Relaxed surfaces of Ac4TeO5 (P-3m1)

Miller indices refer to the conventional cell with roughly a = 4.2 Å, c = 14.1 Å. A slab's termination, or an adsorbate's site, needn't be the most stable one. Unless it was free, the lattice is the bulk crystal's, which may come from another functional.

A (01-12) slab (16 Ac, 20 O and 4 Te atoms), relaxed in r2SCAN:
40
Lattice="4.2007 0 0 0 15.8412 0 0 0 27.8372" pbc="T T F"
O 2.1 11.165 8.222
O 0 2.346 8.551
Te 0 6.245 8.61
Ac 0 12.259 8.873
Ac 2.1 3.479 8.974
Ac 2.1 8.941 9.068
O 2.1 14.258 9.472
Ac 0 0.233 9.69
O 0 10.02 9.93
O 2.1 1.368 10.344
O 0 12.72 11.264
O 2.1 4.117 11.421
Ac 2.1 13.882 12.003
Ac 0 5.256 12.132
Te 2.1 7.91 12.199
O 0 15.838 12.276
Ac 0 10.544 12.408
Ac 2.1 1.929 12.687
O 2.1 11.681 13.221
O 0 3.059 13.367
O 2.1 14.453 14.47
O 0 5.831 14.616
Ac 0 15.583 15.15
Ac 2.1 6.968 15.429
O 2.1 1.674 15.561
Te 0 9.603 15.638
Ac 2.1 12.256 15.706
Ac 0 3.63 15.834
O 0 13.395 16.416
O 2.1 4.792 16.574
O 0 0.303 17.494
O 2.1 7.492 17.908
Ac 2.1 1.438 18.148
O 0 3.254 18.365
Ac 0 8.571 18.769
Ac 0 14.033 18.863
Ac 2.1 5.253 18.965
Te 2.1 11.267 19.227
O 2.1 15.166 19.287
O 0 6.347 19.615

A (01-11) slab (24 Ac, 30 O and 6 Te atoms), relaxed in r2SCAN:
60
Lattice="8.4015 0 0 -2.1004 14.5341 0 0 0 26.3664" pbc="T T F"
O 6.341 4.043 8.314
O 2.061 4.057 8.339
O 0.007 0.385 8.66
Ac 4.207 4.975 8.921
Ac 6.486 1.749 9.017
Ac 1.919 1.763 9.038
Ac -0.008 5.142 8.994
Te 2.134 7.798 9.183
Te 6.259 7.793 9.202
O 4.209 2.442 9.731
O -0.009 2.87 9.93
O 0.071 12.55 9.868
O 4.116 12.589 9.923
Ac 0 10.21 10.304
Ac 4.189 10.245 10.334
Ac 6.317 13.476 10.636
Ac 2.066 13.465 10.787
O 4.202 5.068 11.391
O 6.309 11.038 11.351
O 2.079 11.107 11.44
O 2.043 1.014 11.511
O 6.368 1.045 11.519
O -0.003 5.224 11.543
Ac 4.227 2.677 12.21
Ac -0.027 2.752 12.332
Ac 2.123 6.107 12.395
Ac 6.28 6.098 12.447
O 2.139 3.726 13.186
O 6.263 3.754 13.18
Te 0.007 8.623 13.175
Te 4.194 8.643 13.191
O 2.062 13.54 13.18
O 6.339 13.512 13.186
Ac 6.322 11.168 13.919
Ac 2.078 11.159 13.972
Ac 4.227 14.514 14.034
Ac 2.075 0.055 14.156
O -0.067 1.687 14.848
O 4.204 12.041 14.824
O 4.258 1.718 14.855
O 2.122 6.159 14.926
O 6.293 6.228 15.015
O -0.001 12.198 14.976
Ac 2.135 3.801 15.58
Ac 6.285 3.789 15.73
Ac 0.012 7.02 16.032
Ac 4.2 7.056 16.063
O 0.084 4.676 16.443
O 4.21 14.396 16.436
O 4.13 4.716 16.498
O 2.092 0.29 16.636
Te 2.066 9.468 17.183
Te 6.343 9.473 17.165
Ac 4.383 0.969 17.329
Ac 8.217 0.982 17.35
Ac 4.208 12.124 17.372
Ac -0.006 12.291 17.446
O 6.294 2.346 17.707
O 2.14 13.209 18.027
O 6.261 13.223 18.052

A (0001) slab (8 Ac, 10 O and 2 Te atoms), relaxed in r2SCAN:
20
Lattice="4.2007 0 0 0 7.2759 0 0 0 29.8714" pbc="T T F"
O 0 0.061 8.516
Ac 2.1 6.278 9.305
Ac 0 2.253 9.497
O 0 4.692 9.933
O 2.1 1.339 10.173
O 2.1 6.107 11.804
O 0 2.369 11.952
Ac 0 4.847 12.413
Ac 2.1 1.201 12.681
Te 2.1 3.727 14.889
Te 0 7.187 14.982
Ac 0 2.437 17.19
Ac 2.1 6.067 17.458
O 2.1 1.269 17.92
O 0 4.807 18.068
O 0 2.299 19.698
O 2.1 6.222 19.938
Ac 2.1 1.385 20.374
Ac 0 4.636 20.567
O 2.1 3.577 21.355

A (01-13) slab (32 Ac, 40 O and 8 Te atoms), relaxed in r2SCAN with the first 30 atoms held:
80
Lattice="8.4015 0 0 -2.1004 17.8078 0 0 0 27.3843" pbc="T T F"
O 0 16.86 11.65
O 4.201 16.86 11.65
Ac 0 0.313 12.207
Ac 4.201 0.313 12.207
O 2.1 2.23 12.255
O 6.301 2.23 12.255
Ac 0 4.147 12.303
Ac 4.201 4.147 12.303
O 2.1 5.407 12.86
O 6.301 5.407 12.86
Ac 0 14.877 13.188
Ac 4.201 14.877 13.188
O 2.1 8.346 13.649
O 6.301 8.346 13.649
Te 2.1 12.248 13.692
Te 6.301 12.248 13.692
O 2.1 16.15 13.735
O 6.301 16.15 13.735
Ac 0 9.62 14.196
Ac 4.201 9.62 14.196
O 0 1.282 14.525
O 4.201 1.282 14.525
Ac 2.1 2.542 15.082
Ac 6.301 2.542 15.082
O 0 4.459 15.129
O 4.201 4.459 15.129
Ac 2.1 6.376 15.177
Ac 6.301 6.376 15.177
O 0 7.637 15.734
O 4.201 7.637 15.734
Te 2.102 7.456 7.686
O 6.301 3.933 8.148
O 2.099 3.698 8.159
Ac 0.084 4.96 8.428
Ac 4.116 4.958 8.43
O 2.097 14.649 9.06
O 6.308 14.66 9.069
Ac 0.006 15.844 9.427
Ac 4.2 15.896 9.432
O 4.249 0.144 9.608
O 8.344 0.156 9.597
Ac 2.097 1.861 9.632
Ac 6.303 1.963 9.588
O 0.018 3.14 10.098
O 4.181 3.136 10.099
Ac 2.108 12.637 10.343
Ac 6.296 12.651 10.357
Te -0.028 9.976 10.612
Te 4.23 9.972 10.605
O -0.055 6.08 10.693
O 4.256 6.078 10.693
O 0.009 13.876 10.938
O 4.195 13.879 10.94
Ac 2.1 7.391 11.161
Ac 6.301 7.38 11.342
Ac 2.1 17.116 16.042
Ac 6.301 17.105 16.223
O -0.009 10.621 16.447
O 4.206 10.618 16.444
O 2.155 0.609 16.692
O 6.246 0.611 16.691
Te 0.028 14.521 16.772
Te 4.171 14.525 16.779
Ac 2.105 11.845 17.027
Ac 6.293 11.86 17.041
O 2.082 3.549 17.286
O 6.321 3.553 17.285
Ac 4.198 4.726 17.796
Ac 0.003 4.828 17.752
O 2.158 6.533 17.787
O 6.252 6.545 17.776
Ac 4.201 8.6 17.953
Ac -0.006 8.652 17.957
O 2.093 9.837 18.315
O 6.305 9.848 18.324
Ac 2.016 1.729 18.956
Ac 6.386 1.731 18.955
O 4.201 2.756 19.236
O 0.001 2.991 19.226
Te 6.3 17.04 19.698
